Relaxed structures from a DFT study of these cases:
- Al on Ga's site with added H near the interface of amorphous Al2O3 on amorphous InGaZnO4
- Al on Ga's site near the interface of amorphous Al2O3 on amorphous InGaZnO4

They can include metastable forms and reference structures, such as a clean host or a free molecule. Learned potentials proposed many of the starting structures, and made any amorphous part.

A periodic cell (Al53Ga19In20O158Zn20), relaxed in r2SCAN:
270
Lattice="11 0 0 0 11 0 0 0 25.6374" pbc="T T T"
O 7.581 9.48 0.222
O 0.287 9.914 0.241
Ga 8.303 3.746 0.32
In 2.575 3.941 0.502
Zn 6.943 0.248 0.682
Zn 3.557 0.538 0.683
O 5.714 7.185 0.663
Ga 5.696 5.297 1.08
O 8.973 5.321 1.101
In 3.583 7.511 1.08
O 1.395 7.717 1.133
In 9.418 9.087 1.052
O 5.849 3.221 1.178
In 10.954 6.138 1.171
O 3.841 5.383 1.312
O 9.084 2.656 1.618
Zn 10.988 2.885 1.647
O 3.35 9.81 1.598
O 0.408 0.962 1.746
O 3.083 2.195 1.652
Zn 1.473 9.64 1.847
O 0.933 4.462 2.184
O 5.827 0.28 2.35
O 9.648 7.533 2.526
O 8.805 10.587 2.475
Ga 5.804 2.11 2.579
O 6.394 5.545 2.868
Zn 8.447 5.802 2.961
Ga 10.379 0.291 3.102
O 4.3 7.692 3.089
Ga 2.842 2.012 3.449
Zn 8.864 2.863 3.523
O 0.412 9.718 3.504
In 4.271 9.874 3.499
O 1.06 6.705 3.698
O 7.167 2.08 3.829
O 4.597 2.668 3.897
Zn 4.991 4.682 3.98
Ga 1.338 4.865 3.98
Ga 10.739 7.966 3.96
In 7.386 10.913 4.141
O 2.891 0.347 4.174
O 9.36 4.542 4.266
Zn 2.88 7.107 4.273
In 6.028 7.315 4.298
O 1.63 3.001 4.371
O 10.115 1.449 4.506
O 6.031 9.381 4.46
O 3.208 5.177 4.567
O 7.924 6.883 4.998
O 2.963 8.822 5.127
Zn 1.592 10.164 5.071
Ga 5.72 2.414 5.511
O 6.175 4.224 5.535
O 8.767 10.062 5.498
Zn 0.12 2.945 5.668
O 10.638 8.103 5.751
O 6.588 0.883 5.948
O 0.855 4.911 5.916
In 8.281 4.985 5.971
O 5.049 6.823 6.13
In 2.791 4.035 6.387
In 9.793 0.519 6.523
O 4.146 2.325 6.592
In 8.667 8.228 6.586
Zn 0.294 6.552 6.748
O 0.819 10.664 6.782
In 3.865 8.292 6.943
O 9.726 2.613 7.038
Zn 2.75 0.919 7.103
O 1.494 2.499 7.173
O 4.146 10.393 7.311
Zn 5.647 5.388 7.372
O 9.403 6.3 7.393
O 1.7 7.761 7.618
In 6.359 10.814 7.677
O 7.428 4.426 7.8
O 7.044 8.803 7.801
O 3.994 4.507 8.032
Al 0.833 9.31 7.958
O 8.439 0.399 8.169
In 8.087 2.549 8.52
O 6.075 1.875 8.645
Ga 4.411 2.712 8.557
O 10.203 9.047 8.623
In 0.246 3.048 8.798
Zn 8.534 5.516 9.032
O 3.332 1.167 9.121
O 4.178 8.32 9.052
Ga 3.865 10.216 9.223
O 5.929 6.11 9.261
O 1.935 9.787 9.302
O 10.942 1.122 9.543
O 9.442 3.813 9.646
Zn 2.246 7.579 9.567
In 6.304 8.143 9.657
O 5.691 10.383 9.809
O 1.697 3.892 10.004
In 9.356 10.942 10.032
Zn 1.645 0.526 10.108
Ga 9.997 7.905 10.117
O 8.324 7.074 10.22
Ga 4.697 5.281 10.331
O 4.543 3.416 10.381
O 0.49 6.911 10.375
Zn 6.102 1.266 10.553
O 8.053 1.522 10.589
O 3.204 6.4 10.754
Ga 2.886 3.002 11.191
O 9.758 9.36 11.299
In 1.205 5.317 11.599
O 2.187 1.393 11.697
In 9.196 2.855 11.722
O 3.387 9.36 11.801
O 5.443 5.926 12.006
Zn 7.539 6.283 11.964
Ga 4.228 7.506 11.958
O 5.9 8.482 11.951
O 5.214 1.217 12.233
O 10.969 3.664 12.261
O 8.127 4.539 12.39
Zn 5.006 10.322 12.377
O 2.844 4.231 12.532
O 10.116 1.051 12.734
Ga 0.936 1.263 13.026
Ga 9.803 8.937 13.1
O 8.309 7.748 13.212
Ga 2.297 9.12 13.305
Zn 4.362 4.895 13.422
O 0.555 8.276 13.405
O 3.269 7.36 13.495
O 0.594 5.611 13.638
Ga 5.933 2.032 13.678
O 7.788 2.179 13.749
Ga 6.696 8.436 13.761
O 1.537 10.749 13.896
O 5.879 3.837 14.009
Al 7.756 4.059 14.047
Al 0.072 3.991 14.055
O 6.256 10.19 14.055
O 0.99 2.5 14.336
Al 0.66 6.986 14.639
O 9.498 9.935 14.593
In 9.317 1.069 14.771
O 9.444 3.797 14.834
O 7.478 5.581 15.029
O 3.13 9.241 15.093
O 5.747 7.61 15.216
O 4.138 5.701 15.334
Al 3.659 7.515 15.314
O 5.325 1.45 15.369
O 10.22 7.241 15.605
Al 1.958 10.444 15.635
O 1.989 6.783 15.735
Al 6.193 10.929 15.66
O 3.083 3.405 15.828
Al 5.839 5.692 15.818
Al 8.657 6.492 16.039
Al 1.419 2.521 16.079
O 0.677 4.268 16.077
Al 2.464 5.055 16.077
Al 9.843 8.979 16.062
O 7.835 0.311 16.212
O 2.261 0.998 16.308
Al 4.607 2.761 16.407
O 8.199 8.246 16.355
O 0.484 9.67 16.367
O 10.542 1.871 16.471
Al 9.829 3.574 16.659
O 5.756 4.103 16.768
O 5.542 9.753 16.791
Al 6.525 8.221 16.928
O 8.083 2.807 17.234
O 8.937 5.146 17.187
O 3.972 7.667 17.289
O 6.657 6.393 17.362
Al 7.29 4.322 17.618
O 2.744 10.167 17.705
Al 7.907 1.15 17.768
Al 4.204 9.313 17.847
O 4.308 1.939 17.927
O 2.531 5.216 17.851
Al 2.646 1.057 18.144
O 1.549 2.584 18.059
Al 0.999 9.589 18.079
Al 2.745 6.88 18.331
O 10.326 3.516 18.494
O 6.494 0.535 18.645
Al 10.892 1.792 18.635
Al 1.163 4.31 18.635
O 1.384 7.952 18.561
O 10.195 9.099 18.553
O 6.753 8.504 18.711
O 0.877 0.21 18.831
O 9.328 0.814 18.755
O 0.126 5.752 18.887
Al 7.212 6.789 19.142
Al 9.466 5.049 19.21
O 7.476 4.742 19.328
O 8.95 6.837 19.329
Al 10.704 7.443 19.272
Al 5.128 1.519 19.47
O 4.562 9.348 19.635
Al 9.486 10.303 19.655
Al 6.391 9.972 19.789
O 3.346 0.898 19.89
O 3.467 6.744 19.946
O 1.882 4.248 20.344
O 5.958 6.392 20.347
O 0.451 1.922 20.447
O 5.998 2.806 20.456
O 8 10.176 20.514
Al 0.979 0.206 20.719
Al 4.852 7.767 20.743
Al 6.164 4.628 20.786
O 5.576 0.356 20.88
O 9.779 4.711 20.942
O 2.075 9.765 20.853
Al 3.765 10.481 20.947
O 0.115 7.482 21.002
Al 2.957 5.478 21.058
O 10.451 10.373 21.086
Al 1.303 3.004 21.477
O 6.208 8.779 21.465
O 4.386 4.577 21.636
Al 6.604 1.661 21.822
Al 0.064 5.787 21.812
Al 1.672 8.177 21.774
O 3.621 8.241 22.011
Al 7.597 9.617 22.14
O 1.833 6.282 22.159
O 8.273 2.341 22.254
O 7.197 4.857 22.302
Al 8.882 4.196 22.391
O 1.006 0.476 22.537
O 2.699 2.461 22.5
O 0.442 3.977 22.642
O 3.875 10.935 22.762
Al 4.149 3.375 22.919
Al 10.616 10.245 22.875
O 6.991 0.103 23.012
O 9.066 9.079 22.995
O 5.618 2.404 23.13
O 9.793 5.942 23.09
Al 2.477 0.859 23.31
O 0.775 8.861 23.278
O 5.034 6.434 23.613
Al 4.153 7.904 23.638
Al 6.589 5.755 23.714
Al 5.355 10.826 23.747
Al 9.286 7.463 23.766
Al 8.711 1.724 23.876
O 10.006 0.533 24.193
O 9.319 3.543 24.211
O 7.588 7.162 24.199
Al 0.105 3.937 24.337
O 5.367 9.12 24.255
O 4.062 3.475 24.689
O 2.837 8.047 24.769
O 2.155 0.538 24.971
Al 5.718 2.647 25.024
Al 1.052 8.395 25.015
O 6.699 4.602 25.101
O 5.202 0.811 25.232
O 7.509 1.952 25.185
O 1 5.152 25.219
O 10.274 7.664 25.232
Al 6.566 8.219 25.206
O 0.59 2.579 25.352
Al 0.449 0.745 25.51

A periodic cell (Al53Ga19In20O158Zn20), relaxed in r2SCAN:
270
Lattice="11 0 0 0 11 0 0 0 25.6374" pbc="T T T"
Ga 8.33 3.822 0.339
O 7.614 9.482 0.273
O 0.301 9.932 0.268
In 2.598 3.989 0.496
Zn 6.995 0.288 0.554
Zn 3.564 0.605 0.607
O 5.711 7.257 0.771
Ga 5.72 5.331 1.097
In 9.452 9.088 1.134
O 5.883 3.264 1.175
O 8.964 5.403 1.151
In 10.96 6.167 1.198
In 3.551 7.512 1.159
O 1.395 7.738 1.167
O 3.865 5.408 1.361
O 3.403 9.817 1.444
O 3.099 2.232 1.605
O 9.133 2.708 1.59
Zn 0.047 2.904 1.668
O 0.461 0.98 1.771
Zn 1.534 9.664 1.841
O 5.915 0.35 2.2
O 0.943 4.518 2.219
Ga 5.934 2.149 2.572
O 9.775 7.57 2.649
O 8.926 10.556 2.584
O 6.392 5.581 2.896
Zn 8.529 5.875 3.041
Ga 10.498 0.291 3.17
In 4.581 9.984 3.155
O 4.178 7.845 3.265
Ga 2.935 2.029 3.406
Zn 8.942 2.865 3.51
O 0.576 9.739 3.563
O 7.269 2.043 3.81
O 1.205 6.775 3.837
O 4.675 2.675 3.861
O 3.168 0.297 3.994
Zn 4.989 4.71 4.017
Ga 1.403 4.898 3.994
Ga 10.883 8.014 4.107
In 6.125 7.354 4.185
O 1.702 2.957 4.337
O 9.334 4.543 4.288
In 7.586 10.952 4.28
O 6.158 9.422 4.362
O 10.143 1.447 4.541
O 3.222 5.168 4.646
Zn 2.962 7.16 4.674
Zn 1.926 10.263 4.945
O 8.002 6.935 4.992
Ga 5.665 2.388 5.534
O 6.155 4.187 5.541
Zn 0.11 2.903 5.626
O 8.92 10.063 5.628
O 0.782 4.812 5.84
O 6.575 0.887 5.936
O 2.659 8.687 5.892
In 8.216 4.997 5.959
O 5.093 6.746 5.955
O 10.845 8.157 5.955
In 2.736 4.003 6.421
O 4.095 2.281 6.592
O 1.004 10.654 6.631
In 10.008 0.47 6.723
In 8.736 8.284 6.77
Zn 0.148 6.299 6.875
In 4.564 8.406 6.973
O 9.742 2.59 7.068
Zn 2.668 0.869 7.159
O 1.458 2.483 7.18
Al 1.277 8.885 7.183
Zn 5.616 5.306 7.337
O 4.298 10.45 7.324
O 9.275 6.266 7.411
O 6.781 8.744 7.66
In 6.371 10.895 7.732
O 7.394 4.37 7.784
O 1.488 7.247 7.807
O 3.976 4.465 8.039
O 8.384 0.408 8.126
In 8.08 2.524 8.509
Ga 4.365 2.655 8.565
O 9.779 9.005 8.626
O 6.051 1.884 8.68
In 0.189 2.998 8.809
O 1.968 9.611 8.957
O 3.29 1.092 9.109
Zn 8.408 5.469 9.073
O 4.25 8.277 9.056
O 5.883 6.071 9.2
Ga 3.86 10.144 9.209
O 10.884 0.954 9.251
Zn 2.108 7.569 9.574
O 9.384 3.782 9.673
In 6.314 8.108 9.71
Zn 1.545 0.289 9.919
O 5.697 10.363 9.867
O 1.629 3.872 9.976
In 9.3 10.822 9.951
Ga 9.914 7.882 10.101
Ga 4.598 5.252 10.24
O 8.215 7.039 10.254
O 4.453 3.374 10.365
O 0.37 6.905 10.503
Zn 6.102 1.249 10.586
O 8.055 1.448 10.576
O 3.127 6.38 10.722
Ga 2.787 2.917 11.141
O 9.748 9.335 11.319
O 1.973 1.311 11.508
In 1.147 5.279 11.59
In 9.131 2.807 11.742
O 3.326 9.334 11.732
O 5.37 5.878 11.941
Ga 4.17 7.461 11.916
Zn 7.464 6.24 11.995
O 5.846 8.44 11.97
O 5.144 1.2 12.232
O 10.911 3.63 12.258
Zn 4.976 10.288 12.314
O 8.073 4.502 12.398
O 2.78 4.139 12.502
O 10.059 1.028 12.75
Ga 0.883 1.233 12.978
Ga 9.775 8.904 13.104
O 8.266 7.721 13.223
Ga 2.268 9.096 13.274
Zn 4.309 4.834 13.367
O 0.532 8.263 13.427
O 3.24 7.356 13.474
O 0.581 5.572 13.646
Ga 5.88 2.008 13.674
O 7.737 2.152 13.748
Ga 6.66 8.427 13.762
O 1.536 10.743 13.854
O 5.83 3.816 14.01
Al 0.043 3.954 14.047
O 6.224 10.183 14.042
Al 7.715 4.026 14.056
O 0.963 2.457 14.315
Al 0.638 6.959 14.635
O 9.473 9.912 14.597
In 9.286 1.048 14.771
O 9.411 3.76 14.832
O 7.448 5.555 15.03
O 3.107 9.229 15.077
O 5.72 7.594 15.217
O 4.107 5.684 15.302
Al 3.634 7.503 15.296
O 5.293 1.433 15.371
O 10.2 7.221 15.605
Al 1.932 10.438 15.592
Al 6.169 10.917 15.65
O 1.968 6.771 15.733
O 3.058 3.387 15.816
Al 5.803 5.679 15.806
Al 8.633 6.479 16.027
Al 1.397 2.5 16.062
O 0.653 4.243 16.062
Al 2.442 5.039 16.061
Al 9.829 8.96 16.063
O 7.808 0.308 16.211
O 2.238 0.977 16.301
Al 4.585 2.755 16.4
O 8.178 8.229 16.354
O 0.473 9.663 16.352
O 10.521 1.858 16.48
Al 9.808 3.563 16.656
O 5.728 4.098 16.768
O 5.527 9.743 16.788
Al 6.503 8.207 16.924
O 8.058 2.809 17.24
O 8.922 5.142 17.183
O 3.955 7.661 17.282
O 6.634 6.379 17.362
Al 7.267 4.331 17.614
O 2.738 10.168 17.727
Al 7.887 1.149 17.764
O 2.514 5.206 17.839
Al 4.191 9.304 17.846
O 4.291 1.937 17.924
Al 2.633 1.051 18.136
O 1.535 2.575 18.05
Al 0.992 9.589 18.062
Al 2.725 6.873 18.317
O 10.312 3.516 18.493
O 1.368 7.951 18.548
O 10.181 9.099 18.538
O 6.477 0.536 18.645
Al 10.876 1.788 18.62
Al 1.151 4.301 18.63
O 6.734 8.501 18.708
O 0.857 0.204 18.828
O 9.309 0.815 18.754
O 0.12 5.751 18.89
Al 7.2 6.79 19.138
Al 9.456 5.053 19.202
O 7.463 4.75 19.329
O 8.941 6.84 19.322
Al 10.695 7.446 19.262
Al 5.117 1.529 19.468
O 4.553 9.352 19.641
Al 9.479 10.302 19.647
Al 6.38 9.977 19.783
O 3.327 0.911 19.892
O 3.449 6.754 19.937
O 1.877 4.247 20.34
O 0.442 1.927 20.439
O 5.949 6.404 20.352
O 5.99 2.819 20.457
O 7.992 10.168 20.507
Al 0.971 0.209 20.707
Al 4.838 7.775 20.746
Al 6.158 4.642 20.788
O 5.566 0.371 20.879
O 9.77 4.734 20.943
O 2.074 9.767 20.863
Al 3.758 10.497 20.934
Al 2.94 5.488 21.049
O 0.108 7.501 20.996
O 10.442 10.374 21.082
Al 1.289 3.01 21.474
O 6.192 8.787 21.48
O 4.378 4.61 21.642
Al 6.604 1.68 21.824
Al 0.046 5.813 21.805
Al 1.667 8.182 21.78
O 3.615 8.214 22.036
Al 7.591 9.624 22.138
O 1.813 6.283 22.155
O 8.279 2.369 22.265
O 7.196 4.886 22.308
Al 8.883 4.225 22.395
O 0.995 0.492 22.522
O 2.696 2.483 22.506
O 0.423 3.98 22.645
O 3.861 10.937 22.75
Al 4.148 3.404 22.918
Al 10.612 10.259 22.872
O 6.977 0.112 23.001
O 9.06 9.101 23.008
O 5.63 2.456 23.121
O 9.786 5.977 23.096
Al 2.467 0.872 23.288
O 0.768 8.873 23.29
Al 6.603 5.786 23.722
O 5.04 6.444 23.697
Al 4.145 7.905 23.671
Al 5.343 10.823 23.722
Al 9.286 7.494 23.794
Al 8.744 1.775 23.885
O 10.014 0.558 24.203
O 9.326 3.586 24.23
O 7.587 7.192 24.236
Al 0.119 3.952 24.345
O 5.365 9.133 24.282
O 4.081 3.521 24.69
O 2.825 8.021 24.798
O 2.139 0.554 24.945
Al 5.735 2.679 25.011
Al 1.056 8.411 25.031
O 6.733 4.653 25.12
O 5.204 0.85 25.175
O 7.521 1.98 25.172
O 1.004 5.17 25.239
O 10.276 7.685 25.265
Al 6.563 8.243 25.251
O 0.595 2.596 25.365
Al 0.451 0.761 25.521

A periodic cell (Al53Ga19In20O158Zn20), relaxed in HSE06:
270
Lattice="11 0 0 0 11 0 0 0 25.6374" pbc="T T T"
O 7.578 9.462 0.239
O 0.252 9.9 0.242
Ga 8.284 3.724 0.308
In 2.582 3.943 0.504
Zn 6.852 0.211 0.624
O 5.693 7.184 0.625
Zn 3.567 0.525 0.678
Ga 5.687 5.305 1.074
O 8.986 5.3 1.051
In 10.955 6.116 1.13
In 3.579 7.519 1.068
O 1.386 7.694 1.103
In 9.403 9.067 1.084
O 5.86 3.219 1.177
O 3.835 5.396 1.293
O 3.063 2.197 1.633
O 9.053 2.664 1.631
Zn 10.963 2.869 1.629
O 3.334 9.771 1.572
O 0.379 0.943 1.745
Zn 1.463 9.624 1.825
O 5.681 0.29 2.215
O 0.911 4.452 2.18
O 9.678 7.489 2.514
Ga 5.806 2.073 2.557
O 8.84 10.499 2.593
O 6.4 5.568 2.857
Zn 8.451 5.743 2.904
Ga 10.409 0.271 3.142
O 4.355 7.706 3.073
Ga 2.873 1.992 3.432
In 4.325 9.886 3.434
O 0.444 9.689 3.502
Zn 8.842 2.796 3.551
O 1.13 6.694 3.688
O 7.15 1.955 3.819
O 4.624 2.648 3.886
Ga 10.786 7.924 3.933
Zn 5.032 4.665 3.991
Ga 1.375 4.85 3.957
O 2.926 0.319 4.13
O 9.271 4.513 4.253
Zn 2.946 7.096 4.268
In 6.07 7.356 4.304
In 7.517 10.893 4.303
O 1.671 2.98 4.359
O 6.097 9.424 4.38
O 10.107 1.424 4.535
O 3.237 5.155 4.559
Zn 1.645 10.118 5.041
O 7.924 6.931 5.067
O 3.04 8.81 5.128
Ga 5.737 2.368 5.51
O 6.198 4.173 5.527
Zn 0.121 2.865 5.644
O 10.675 8.06 5.716
O 8.827 10.096 5.721
O 0.853 4.86 5.867
In 8.252 5.021 5.953
O 6.674 0.907 6.051
O 5.088 6.82 6.119
In 2.786 3.976 6.33
O 4.149 2.278 6.563
Zn 0.332 6.512 6.707
In 8.755 8.211 6.673
In 9.88 0.459 6.814
O 0.913 10.622 6.785
In 3.919 8.282 6.943
Zn 2.772 0.874 7.087
O 9.757 2.55 7.103
O 1.5 2.476 7.165
O 4.226 10.366 7.321
Zn 5.634 5.367 7.377
O 9.444 6.249 7.371
O 1.781 7.699 7.593
O 7.442 4.43 7.789
O 7.076 8.795 7.839
In 6.445 10.813 7.767
Al 0.898 9.231 7.917
O 3.975 4.466 7.971
O 8.466 0.4 8.421
In 8.074 2.559 8.529
Ga 4.392 2.699 8.523
O 10.261 8.897 8.477
O 6.064 1.896 8.66
In 0.254 3.031 8.777
Zn 8.564 5.524 9.004
O 3.334 1.146 9.094
O 4.214 8.304 9.056
Ga 3.896 10.195 9.2
O 5.911 6.084 9.282
O 1.966 9.74 9.283
O 10.951 1.063 9.435
O 9.461 3.826 9.636
Zn 2.251 7.559 9.564
In 6.306 8.119 9.647
O 5.675 10.396 9.869
Zn 1.657 0.502 10.045
O 1.641 3.909 10.015
Ga 9.997 7.948 10.059
O 8.332 7.082 10.204
In 9.383 0.21 10.438
O 4.489 3.414 10.363
Ga 4.689 5.274 10.365
O 0.478 6.942 10.408
Zn 6.032 1.339 10.566
O 7.963 1.72 10.679
O 3.197 6.396 10.768
Ga 2.835 3.019 11.177
O 9.744 9.367 11.278
O 2.136 1.401 11.649
In 1.187 5.342 11.612
In 9.16 3.055 11.698
O 3.379 9.342 11.833
O 5.413 5.916 12.029
Zn 7.507 6.353 11.959
Ga 4.208 7.5 11.98
O 5.892 8.452 11.975
O 5.207 1.217 12.272
O 10.955 3.689 12.292
Zn 5.013 10.316 12.341
O 10.086 1.023 12.523
O 2.813 4.228 12.532
O 8.091 4.629 12.45
Ga 0.894 1.243 12.973
Ga 9.791 8.918 13.079
O 8.282 7.781 13.226
Ga 2.277 9.111 13.316
Zn 4.34 4.874 13.435
O 0.53 8.275 13.424
O 3.246 7.355 13.514
O 0.577 5.619 13.644
Ga 5.94 2.022 13.706
O 7.799 2.199 13.778
Ga 6.667 8.447 13.789
O 1.494 10.746 13.878
O 5.867 3.824 14.026
Al 0.053 4.004 14.09
Al 7.727 4.085 14.084
O 6.24 10.198 14.076
O 0.865 2.433 14.328
O 9.495 9.976 14.548
Al 0.631 6.985 14.654
In 9.291 1.083 14.765
O 9.412 3.837 14.85
O 7.438 5.595 15.062
O 3.069 9.232 15.104
O 5.718 7.614 15.234
O 4.109 5.696 15.344
Al 3.617 7.509 15.327
O 5.321 1.456 15.392
O 10.176 7.254 15.595
Al 1.901 10.443 15.626
O 1.955 6.769 15.749
Al 6.174 10.931 15.683
O 3.05 3.388 15.806
Al 5.803 5.707 15.843
O 0.662 4.254 16.025
Al 9.804 8.996 16.016
Al 1.373 2.508 16.066
Al 2.437 5.04 16.074
Al 8.618 6.505 16.065
O 7.821 0.315 16.216
O 2.213 0.991 16.303
O 8.168 8.271 16.347
Al 4.579 2.767 16.412
O 0.429 9.679 16.371
O 10.483 1.875 16.452
Al 9.78 3.571 16.666
O 5.72 4.116 16.788
O 5.509 9.753 16.799
Al 6.496 8.228 16.939
O 8.049 2.819 17.24
O 8.915 5.153 17.198
O 3.938 7.664 17.287
O 6.647 6.403 17.37
Al 7.262 4.337 17.626
O 2.703 10.166 17.701
Al 7.886 1.158 17.77
O 2.492 5.205 17.846
Al 4.162 9.311 17.844
O 4.267 1.94 17.924
O 1.509 2.583 18.044
Al 2.609 1.052 18.139
Al 0.959 9.588 18.084
Al 2.708 6.872 18.324
O 10.305 3.521 18.487
O 1.354 7.948 18.55
O 6.468 0.544 18.635
O 10.183 9.104 18.589
Al 10.869 1.798 18.653
Al 1.137 4.304 18.651
O 6.723 8.502 18.714
O 0.848 0.215 18.831
O 9.306 0.826 18.758
O 0.106 5.75 18.9
Al 9.443 5.057 19.213
Al 7.192 6.793 19.153
O 7.452 4.754 19.332
O 8.93 6.84 19.325
Al 10.683 7.446 19.281
Al 5.098 1.519 19.463
O 4.531 9.351 19.625
Al 9.468 10.317 19.661
Al 6.36 9.976 19.789
O 3.317 0.892 19.879
O 3.446 6.738 19.932
O 1.87 4.242 20.344
O 0.441 1.927 20.445
O 5.972 2.812 20.441
O 5.936 6.395 20.351
O 7.975 10.18 20.497
Al 0.958 0.208 20.722
Al 4.829 7.77 20.733
Al 6.139 4.63 20.792
O 2.043 9.761 20.845
O 5.549 0.364 20.867
O 9.758 4.71 20.94
Al 3.731 10.476 20.933
O 0.094 7.481 21.006
Al 2.938 5.481 21.053
O 10.422 10.396 21.094
O 6.182 8.796 21.443
Al 1.293 3.002 21.482
O 4.361 4.577 21.633
Al 6.586 1.674 21.806
Al 0.043 5.784 21.809
Al 1.647 8.176 21.773
O 3.598 8.243 21.998
O 1.811 6.283 22.145
Al 7.579 9.621 22.123
O 8.252 2.346 22.239
O 7.179 4.86 22.3
Al 8.863 4.201 22.391
O 0.991 0.479 22.532
O 2.681 2.46 22.511
O 0.424 3.978 22.634
O 3.844 10.932 22.738
Al 4.133 3.376 22.917
Al 10.593 10.248 22.876
O 6.975 0.11 22.984
O 9.042 9.076 22.979
O 5.603 2.415 23.111
O 9.773 5.943 23.081
Al 2.456 0.854 23.314
O 0.751 8.863 23.273
O 5.029 6.453 23.582
Al 4.142 7.915 23.625
Al 6.572 5.76 23.711
Al 5.335 10.834 23.697
Al 9.273 7.466 23.758
Al 8.693 1.723 23.856
O 9.98 0.524 24.174
O 9.303 3.535 24.192
O 7.577 7.164 24.186
O 5.366 9.134 24.232
Al 0.091 3.906 24.328
O 4.056 3.483 24.682
O 2.826 8.05 24.755
O 2.136 0.522 24.971
Al 5.71 2.655 25.009
Al 1.035 8.393 25.008
O 6.68 4.606 25.095
O 5.174 0.822 25.168
O 7.492 1.952 25.164
O 1.003 5.103 25.212
O 10.258 7.662 25.223
Al 6.557 8.221 25.186
O 0.546 2.547 25.341
Al 0.429 0.727 25.51
